Relaxed structures from a DFT study of a Si dangling bond (backed by three Si) near the interface of SiO2 on Si(001)

They can include metastable forms and reference structures, such as a clean host or a free molecule. Learned potentials proposed many of the starting structures, and made any amorphous part.

A periodic cell (H11O172Si332, net moment 1 μB), relaxed in HSE06:
515
Lattice="12.1738 12.1738 0 -12.1738 12.1738 0 -0.3008 0.1299 29.8115" pbc="T T T"
O 0.971 8.329 0.034
O 0.971 20.51 0.033
O 5.984 6.084 0.131
Si -2.802 11.26 0.129
Si 9.376 11.261 0.134
O 5.983 18.257 0.135
O 3.831 13.545 0.246
O -8.348 13.551 0.253
Si 2.465 8.954 0.421
Si 2.466 21.132 0.423
O -1.738 10.115 0.513
O -1.736 22.287 0.515
Si 4.494 5.56 0.649
Si -9.9 13.1 0.57
Si 2.282 13.089 0.571
Si -4.704 6.626 0.699
Si -0.445 7.685 0.655
Si -5.043 10.57 0.655
Si 7.134 10.572 0.656
Si -6.869 14.091 0.722
Si 5.307 14.089 0.72
Si 4.493 17.736 0.652
Si -4.704 18.802 0.694
Si -0.442 19.858 0.652
Si -0.258 3.914 0.769
Si -0.257 16.066 0.8
Si -2.603 3.297 0.929
Si -2.609 15.471 0.921
O -2.303 12.504 1.014
O 9.874 12.502 1.022
Si -9.842 10.984 1.707
Si 2.335 10.978 1.709
Si 3.526 7.344 1.837
Si 3.528 19.521 1.839
Si -1.256 9.44 1.946
Si -1.256 21.61 1.949
Si 1.126 2.437 1.975
Si -0.066 5.878 2.008
Si -4.96 8.596 1.958
Si 7.214 8.596 1.956
Si -6.049 12.252 1.95
Si 6.127 12.253 1.951
Si 1.147 14.604 1.981
Si -0.051 18.043 1.993
Si -3.751 4.978 2.063
Si -7.343 15.915 2.079
Si 4.833 15.914 2.078
Si -3.749 17.154 2.056
Si -2.505 13.575 2.233
Si 9.667 13.576 2.24
Si 0.527 10.416 3.187
Si -7.99 11.562 3.166
Si 4.186 11.558 3.166
Si 0.527 22.591 3.187
Si 2.931 3.147 3.331
Si 1.775 6.646 3.275
Si -6.841 8.014 3.257
Si 5.332 8.012 3.254
Si 2.941 15.32 3.338
Si 1.777 18.82 3.274
Si -1.917 5.562 3.409
Si -3.124 9.097 3.351
Si 9.049 9.096 3.352
Si -5.522 16.462 3.422
Si 6.65 16.462 3.425
Si -1.91 17.734 3.396
Si -0.583 1.782 3.466
Si -4.359 12.865 3.454
Si 7.814 12.865 3.457
Si -0.581 13.96 3.457
Si 1.135 8.55 4.56
Si -7.416 9.806 4.646
Si 4.76 9.803 4.646
Si -8.62 13.399 4.574
Si 3.557 13.394 4.576
Si 1.135 20.724 4.559
Si -1.29 3.681 4.705
Si 2.372 4.921 4.735
Si -6.176 6.182 4.653
Si 6 6.182 4.652
Si -3.725 10.964 4.686
Si 8.449 10.963 4.687
Si -0.044 12.111 4.736
Si -1.287 15.856 4.696
Si 2.373 17.096 4.736
Si -0.042 24.284 4.739
Si -2.514 7.349 4.779
Si -4.96 14.661 4.8
Si 7.211 14.66 4.802
Si -2.513 19.52 4.774
Si 4.209 5.533 6.048
Si -0.643 7.975 6.033
Si 2.937 9.158 5.986
Si -5.574 10.371 6.024
Si 6.601 10.369 6.024
Si -10.387 12.787 6.027
Si 1.786 12.786 6.025
Si -6.835 14.012 6.029
Si 5.339 14.01 6.032
Si -0.644 20.148 6.03
Si 2.937 21.332 5.986
Si -3.102 3.077 6.088
Si 0.527 4.309 6.055
Si -4.369 6.739 6.069
Si -1.907 11.559 6.059
Si 10.267 11.558 6.06
Si -3.098 15.252 6.083
Si 0.527 16.482 6.053
Si 4.209 17.707 6.051
Si -4.367 18.912 6.068
Si 1.147 2.458 7.373
Si -3.74 4.906 7.419
Si -0.069 6.137 7.398
Si 3.572 7.355 7.386
Si -4.965 8.562 7.417
Si 7.209 8.56 7.417
Si -1.29 9.759 7.427
Si -9.812 10.969 7.388
Si 2.361 10.969 7.387
Si -6.184 12.199 7.385
Si 5.99 12.197 7.386
Si -2.5 13.407 7.402
Si 9.673 13.406 7.404
Si 1.147 14.631 7.371
Si -7.393 15.853 7.386
Si 4.781 15.852 7.387
Si -3.739 17.079 7.417
Si -0.068 18.311 7.396
Si 3.573 19.53 7.387
Si -1.29 21.931 7.426
Si -0.676 1.861 8.745
Si -4.347 12.816 8.735
Si 7.826 12.814 8.737
Si -0.676 14.035 8.744
Si -9.214 15.254 8.741
Si 2.96 15.254 8.741
Si -1.9 5.524 8.752
Si 1.756 6.727 8.751
Si -6.781 7.941 8.773
Si 5.392 7.94 8.773
Si -3.128 9.146 8.776
Si 0.534 10.398 8.762
Si -7.998 11.577 8.751
Si 4.175 11.576 8.751
Si -5.569 16.448 8.758
Si 6.604 16.448 8.76
Si -1.899 17.698 8.75
Si 1.756 18.901 8.751
Si -3.127 21.319 8.776
Si 0.534 22.571 8.761
Si -1.275 3.694 10.106
Si 2.373 4.899 10.111
Si -2.536 7.305 10.135
Si 1.124 8.55 10.091
Si -7.387 9.769 10.116
Si 4.786 9.768 10.116
Si -3.737 11.001 10.099
Si 8.437 10.999 10.099
Si -12.248 12.231 10.116
Si -0.074 12.231 10.116
Si -8.611 13.423 10.092
Si 3.563 13.422 10.091
Si -4.939 14.635 10.113
Si 7.234 14.635 10.113
Si -1.274 15.868 10.105
Si 2.374 17.073 10.11
Si -6.185 18.267 10.132
Si 5.989 18.267 10.132
Si -2.535 19.479 10.135
Si 1.124 20.724 10.091
Si 2.948 9.139 11.438
Si -6.781 14.022 11.443
Si 5.393 14.022 11.443
Si 2.949 21.313 11.438
Si -3.111 3.104 11.462
Si 0.569 4.276 11.469
Si 4.171 5.495 11.516
Si -4.357 6.677 11.505
Si -0.694 7.928 11.453
Si -5.562 10.4 11.457
Si 6.611 10.399 11.457
Si -1.914 11.63 11.452
Si 10.259 11.629 11.452
Si -10.428 12.838 11.479
Si 1.746 12.838 11.479
Si -3.11 15.279 11.462
Si 0.569 16.45 11.469
Si 4.17 17.669 11.515
Si -4.357 18.85 11.505
Si -0.694 20.102 11.453
Si -0.034 6.102 12.801
Si 3.531 7.347 12.845
Si 7.187 8.549 12.776
Si -4.986 8.55 12.777
Si -1.341 9.769 12.759
Si -9.843 10.962 12.759
Si 2.331 10.963 12.759
Si -6.176 12.227 12.822
Si 5.997 12.226 12.821
Si -2.494 13.474 12.816
Si 9.679 13.473 12.816
Si -7.369 15.813 12.845
Si 4.805 15.813 12.844
Si -0.034 18.276 12.801
Si 3.531 19.521 12.844
Si -1.341 21.943 12.759
Si 1.185 2.484 12.888
Si -3.729 4.862 12.914
Si 1.186 14.659 12.888
Si -3.729 17.036 12.914
Si -3.185 9.202 14.105
Si 8.988 9.201 14.104
Si 0.5 10.324 14.08
Si -8.034 11.556 14.117
Si 4.14 11.556 14.117
Si 0.501 22.497 14.079
Si -0.679 1.902 14.204
Si -1.818 5.51 14.176
Si 1.736 6.695 14.238
Si -6.801 7.98 14.151
Si 5.373 7.98 14.151
Si -4.346 12.926 14.155
Si 7.827 12.925 14.154
Si -0.679 14.077 14.204
Si -1.818 17.684 14.176
Si 1.736 18.869 14.238
Si -9.125 15.187 14.282
Si 3.049 15.187 14.282
Si -5.598 16.397 14.274
Si 6.575 16.397 14.274
Si -2.456 7.404 15.415
Si -3.803 11.068 15.424
Si 8.37 11.067 15.423
Si -0.1 12.151 15.407
Si -2.456 19.578 15.415
Si -0.101 24.324 15.407
Si -6.199 6.166 15.476
Si 1.053 8.543 15.545
Si -7.401 9.786 15.528
Si 4.773 9.786 15.528
Si -6.199 18.34 15.477
Si 1.053 20.717 15.545
Si -1.252 3.712 15.627
Si 2.501 4.895 15.594
Si -8.585 13.272 15.616
Si 3.59 13.272 15.616
Si -1.252 15.887 15.627
Si 2.501 17.068 15.593
Si -5.03 14.565 15.744
Si 7.143 14.565 15.743
Si -4.232 6.597 16.633
Si -4.232 18.771 16.634
Si -1.891 11.431 16.709
Si 10.282 11.431 16.709
Si -9.338 9.352 16.802
Si 2.836 9.352 16.802
Si -5.735 10.927 16.756
Si 6.438 10.928 16.756
Si -10.399 12.271 16.794
Si 1.776 12.272 16.794
Si -3.29 3.559 16.875
Si 0.682 4.317 16.921
Si -0.923 8.456 16.866
Si -3.289 15.734 16.875
Si 0.682 16.491 16.921
Si -0.923 20.629 16.866
Si 4.306 5.574 17.002
Si -6.643 13.213 16.991
Si 5.531 13.214 16.992
Si 4.306 17.747 17.001
O -3.882 5.07 17.105
O -3.882 17.245 17.106
O -1.434 9.951 17.233
O -1.435 22.124 17.233
O -9.848 10.817 17.303
O 2.326 10.818 17.302
O 0.398 5.763 17.608
O 0.401 17.938 17.608
H -7.38 16.52 17.698
H 4.794 16.52 17.697
O -4.327 7.632 17.89
H -2.134 12.311 17.882
H 10.039 12.311 17.881
O -4.326 19.807 17.889
O 3.084 8.421 18.139
O -5.297 10.156 18.15
O 6.877 10.158 18.15
O 3.083 20.593 18.139
O 1.053 3.332 18.168
O -10.909 12.928 18.192
O 1.267 12.929 18.192
O 1.052 15.506 18.168
O -2.959 3.113 18.416
O -0.833 7.834 18.372
O -2.959 15.287 18.416
O -0.833 20.007 18.372
Si 4.153 7.3 18.641
Si 4.151 19.472 18.641
Si -0.475 6.34 18.834
Si -5.144 8.68 18.797
Si 7.031 8.681 18.797
Si -0.472 18.515 18.834
O -6.629 8.068 18.95
Si 1.583 2.082 19.036
O -1.814 5.467 18.981
O 5.546 8.069 18.951
Si 1.584 14.257 19.035
O -1.81 17.639 18.982
Si -7.574 13.498 19.205
Si 4.599 13.501 19.206
O -8.98 14.348 19.234
O 3.194 14.352 19.234
Si -2.514 4.149 19.588
Si -2.512 16.322 19.588
O -7.863 12.009 19.818
O 4.307 12.013 19.818
O 3.725 6.72 20.12
O 3.723 18.893 20.12
O 0.393 6.333 20.174
O -4.341 8.831 20.185
O 7.838 8.833 20.184
O -6.549 14.279 20.187
O 5.623 14.279 20.191
O 0.395 18.509 20.174
O 0.776 1.976 20.435
O -3.774 4.638 20.442
O 0.777 14.148 20.435
O -3.772 16.814 20.442
O -1.422 3.406 20.476
O -1.421 15.577 20.476
H -10.051 11.002 20.622
H 2.118 11.005 20.619
O -6.097 17.907 20.799
O 6.074 17.905 20.8
H 2.401 7.953 21.064
O -3.46 11.145 21.134
O 8.717 11.146 21.138
Si -8.718 11.39 21.076
Si 3.452 11.389 21.074
O -1.589 13.043 21.138
O 10.583 13.047 21.141
O -4.178 13.635 21.095
O 7.993 13.634 21.101
H 2.402 20.126 21.065
Si -0.644 2.197 21.173
Si -0.644 14.367 21.173
Si 4.705 6.358 21.382
Si 4.703 18.531 21.382
Si -4.91 4.921 21.527
Si -4.058 9.696 21.522
Si 8.116 9.697 21.521
Si -5.63 14.194 21.512
Si 6.541 14.194 21.518
Si -4.908 17.095 21.527
Si 0.53 6.959 21.651
O 1.702 8.062 21.714
O -7.969 10.108 21.712
O 4.201 10.102 21.7
Si -3.064 12.61 21.66
Si 9.11 12.612 21.664
Si 0.529 19.136 21.651
O 1.705 20.234 21.718
O -0.855 7.663 22.06
O -5.46 15.688 22.101
O 6.712 15.688 22.106
O -0.856 19.846 22.052
O -7.132 7.698 22.202
O 5.042 7.698 22.204
O -8.829 12.533 22.22
O 3.345 12.524 22.226
O 4.003 5.234 22.3
O -5.456 9.804 22.308
O 6.715 9.807 22.301
O 4.001 17.41 22.303
O -2.987 9.024 22.502
O -2.991 21.197 22.506
O 0.792 5.703 22.633
Si -6.941 9.251 22.6
Si 5.231 9.254 22.593
O -6.32 13.255 22.646
O 0.782 17.882 22.637
O -0.405 2.66 22.703
O 5.85 13.256 22.653
O -0.405 14.828 22.703
O -4.408 5.819 22.776
O -4.407 17.99 22.779
O -2.212 4.572 23.211
Si -1.796 8.237 23.222
Si -7.842 13.317 23.222
Si 4.326 13.317 23.225
O -8.278 14.864 23.182
O 3.888 14.863 23.172
O -2.209 16.744 23.202
Si -1.795 20.412 23.219
O -3.135 12.7 23.274
O 9.041 12.703 23.279
Si 3.877 4.242 23.571
Si 3.87 16.413 23.569
Si -1.17 3.515 23.843
Si -1.173 15.684 23.84
Si -3.228 5.645 23.868
Si -3.222 17.816 23.865
O -2.451 7.036 24.094
O -2.444 19.207 24.09
Si 1.081 5.321 24.164
O -0.913 9.15 24.231
O -7.176 9.409 24.201
O 4.995 9.422 24.193
Si 1.074 17.493 24.166
O -0.911 21.324 24.229
O 2.46 4.519 24.275
O 2.452 16.688 24.27
O -0.874 12.419 24.487
O 11.307 12.421 24.482
Si -2.324 13.111 24.6
Si 9.856 13.112 24.603
O -2.065 2.525 24.749
O -0.083 4.331 24.713
O -7.934 12.636 24.695
O 4.231 12.649 24.704
O -2.072 14.697 24.743
O -0.088 16.501 24.714
O -7.13 16.708 24.658
O 5.031 16.698 24.665
O 1.149 6.673 25.027
O -10.476 12 24.98
O 1.689 12.007 24.99
O 1.145 18.839 25.037
O 4.799 7.062 25.165
O 4.789 19.224 25.175
O -3.786 5.117 25.28
O -3.77 17.285 25.28
Si -6.744 8.501 25.475
Si 5.431 8.517 25.467
O -5.122 8.492 25.642
O 7.053 8.508 25.633
Si -11.95 12.156 25.627
Si 0.214 12.157 25.635
Si -1.002 9.37 25.841
Si -9.088 12.282 25.775
Si 3.076 12.295 25.783
Si -1 21.546 25.839
Si 4.947 5.616 25.858
O -3.111 12.628 25.902
O 9.074 12.629 25.908
Si 4.929 17.776 25.867
O -2.59 9.409 26.12
O -2.587 21.59 26.116
O -0.254 10.742 26.306
O -0.246 22.917 26.301
Si 1.127 7.377 26.476
O 2.258 8.532 26.514
Si 1.121 19.546 26.484
O 2.257 20.695 26.521
O 0.322 1.304 26.599
O -0.304 8.128 26.631
Si -4.104 9.266 26.645
Si 8.073 9.272 26.641
O 0.305 13.476 26.611
O -0.307 20.305 26.632
O -8.871 11.008 26.738
O 3.297 11.023 26.748
O -5.889 17.906 26.74
Si -4.428 5.075 26.754
O 3.688 5.22 26.768
O -4.708 10.758 26.828
O 7.471 10.763 26.834
O -9.261 13.568 26.75
O 2.895 13.586 26.754
Si -4.417 17.249 26.751
O 3.664 17.374 26.769
O 6.266 17.889 26.753
O -7.366 8.987 26.892
O 4.807 9.001 26.884
Si -3.886 12.101 27.195
Si 8.297 12.103 27.2
O -4.707 15.733 27.207
O 7.473 15.729 27.209
Si -8.86 9.486 27.269
Si 3.312 9.495 27.267
Si -10.609 14.099 27.481
Si 1.545 14.099 27.496
O 1.755 3.546 27.637
O 1.403 6.205 27.579
O 1.388 18.377 27.592
O 1.719 15.721 27.675
Si 2.489 5.002 27.815
O -3.46 5.893 27.768
O -4.883 13.218 27.775
O 7.298 13.219 27.779
Si 2.471 17.172 27.829
O -3.449 18.062 27.769
O -4.006 20.653 28.043
O -4.007 8.483 28.052
O -2.846 11.726 28.374
O 9.336 11.729 28.38
Si -4.879 14.696 28.424
Si 7.301 14.696 28.428
Si -3.438 7.159 28.809
Si -3.435 19.333 28.805
O -9.164 9.396 28.858
O 3.009 9.393 28.856
O -10.886 13.391 28.912
O 1.284 13.369 28.918
H -0.162 4.278 29.171
H -6.134 10.485 29.228
H 6.043 10.488 29.228
O 3.174 5.172 29.276
O -1.911 7.425 29.348
O -6.27 14.771 29.264
O 5.908 14.771 29.265
O 3.171 17.35 29.28
O -1.911 19.605 29.346
O -3.612 14.995 29.372
O 8.566 14.996 29.378
